Relaxed surfaces of Sc2ZrN (Immm)

Miller indices refer to the conventional cell with roughly a = 3.3 Å, b = 4.5 Å, c = 10.0 Å. A slab's termination, or an adsorbate's site, needn't be the most stable one. Unless it was free, the lattice is the bulk crystal's, which may come from another functional.

A (001) slab (2 N, 4 Sc and 2 Zr atoms), relaxed in r2SCAN:
8
Lattice="3.2822 0 0 0 4.4745 0 0 0 23.0372" pbc="T T F"
Sc 0 0 7.567
N 1.641 0 8.989
Zr 1.641 2.237 9.06
Sc 0 0 10.568
Sc 1.641 2.237 12.469
Zr 0 0 13.977
N 0 2.237 14.048
Sc 1.641 2.237 15.47

A (001) slab with F added as an adsorbate (1 F, 8 N, 16 Sc and 8 Zr atoms), relaxed in r2SCAN with the first 16 atoms held:
33
Lattice="6.5643 4.4745 0 -6.5643 4.4745 0 0 0 23.0372" pbc="T T F"
Sc 0 0 6.317
Sc -3.282 4.475 6.317
Sc 0 4.475 6.317
Sc 3.282 4.475 6.317
N -4.923 4.475 7.739
N -1.641 4.475 7.739
N 1.641 4.475 7.739
N 4.923 4.475 7.739
Zr -1.641 2.237 7.81
Zr 1.641 2.237 7.81
Zr -1.641 6.712 7.81
Zr 1.641 6.712 7.81
Sc 0 0 9.318
Sc -3.282 4.475 9.318
Sc 0 4.475 9.318
Sc 3.282 4.475 9.318
Sc -1.639 2.237 11.25
Sc 1.639 2.237 11.25
Sc -1.639 6.712 11.21
Sc 1.639 6.712 11.21
Zr 0 4.503 12.674
Zr 0 8.92 12.674
N -3.261 2.237 12.821
N 0 2.237 12.782
N 3.261 2.237 12.821
Zr -3.282 4.475 12.766
Zr 3.282 4.475 12.766
N 0 6.712 12.763
Sc -1.648 6.712 14.203
Sc 1.648 6.712 14.203
Sc -1.561 2.237 14.312
Sc 1.561 2.237 14.312
F 0 2.237 15.638

A (001) slab with Sc4Zr2 beyond the crystal's formula (4 N, 12 Sc and 6 Zr atoms), relaxed in r2SCAN:
22
Lattice="3.2822 0 0 0 8.949 0 0 0 28.0367" pbc="T T F"
Sc 0 0 7.419
Sc 0 4.475 7.619
N 1.641 4.475 9.047
Zr 1.641 2.178 9.055
Zr 1.641 6.771 9.055
Sc 0 0 10.585
Sc 0 4.475 10.578
Sc 1.641 2.139 12.489
Sc 1.641 6.81 12.489
Zr 0 4.475 13.895
N 0 2.237 14.018
N 0 6.712 14.018
Zr 0 0 14.141
Sc 1.641 2.335 15.548
Sc 1.641 6.614 15.548
Sc 0 0 17.459
Sc 0 4.475 17.452
N 1.641 0 18.99
Zr 1.641 2.297 18.982
Zr 1.641 6.652 18.982
Sc 0 0 20.418
Sc 0 4.475 20.618

A (001) slab with Sc6Zr2 beyond the crystal's formula (1 N, 8 Sc and 3 Zr atoms), relaxed in r2SCAN:
12
Lattice="3.2822 0 0 0 4.4745 0 0 0 31.96" pbc="T T F"
Sc 0 0 7.827
Sc 1.641 2.237 9.458
Zr 0 0 10.937
Sc 1.641 2.237 12.574
Sc 0 0 14.451
N 1.641 0 15.98
Zr 1.641 2.237 15.98
Sc 0 0 17.509
Sc 1.641 2.237 19.386
Zr 0 0 21.023
Sc 1.641 2.237 22.502
Sc 0 0 24.133

A (001) slab with Sc10Zr4 beyond the crystal's formula (2 N, 14 Sc and 6 Zr atoms), relaxed in r2SCAN:
22
Lattice="3.2822 0 0 0 8.949 0 0 0 31.96" pbc="T T F"
Sc 0 0 7.9
Sc 1.641 2.441 9.417
Sc 1.641 6.508 9.417
Zr 0 0 10.77
Zr 0 4.475 11.279
Sc 1.641 2.154 12.567
Sc 1.641 6.795 12.567
Sc 0 4.475 14.427
Sc 0 0 14.469
N 1.641 0 15.98
Zr 1.641 2.228 15.98
N 1.641 4.475 15.98
Zr 1.641 6.721 15.98
Sc 0 0 17.491
Sc 0 4.475 17.533
Sc 1.641 2.154 19.393
Sc 1.641 6.795 19.393
Zr 0 4.475 20.68
Zr 0 0 21.19
Sc 1.641 2.441 22.543
Sc 1.641 6.508 22.543
Sc 0 0 24.06

A (001) slab with Sc4Zr2 beyond the crystal's formula (1 N, 6 Sc and 3 Zr atoms), relaxed in r2SCAN:
10
Lattice="3.2822 0 0 0 4.4745 0 0 0 28.0367" pbc="T T F"
Sc 0 0 7.538
Zr 1.641 2.237 9.135
Sc 0 0 10.621
Sc 1.641 2.237 12.478
Zr 0 0 14.018
N 0 2.237 14.018
Sc 1.641 2.237 15.559
Sc 0 0 17.415
Zr 1.641 2.237 18.902
Sc 0 0 20.498
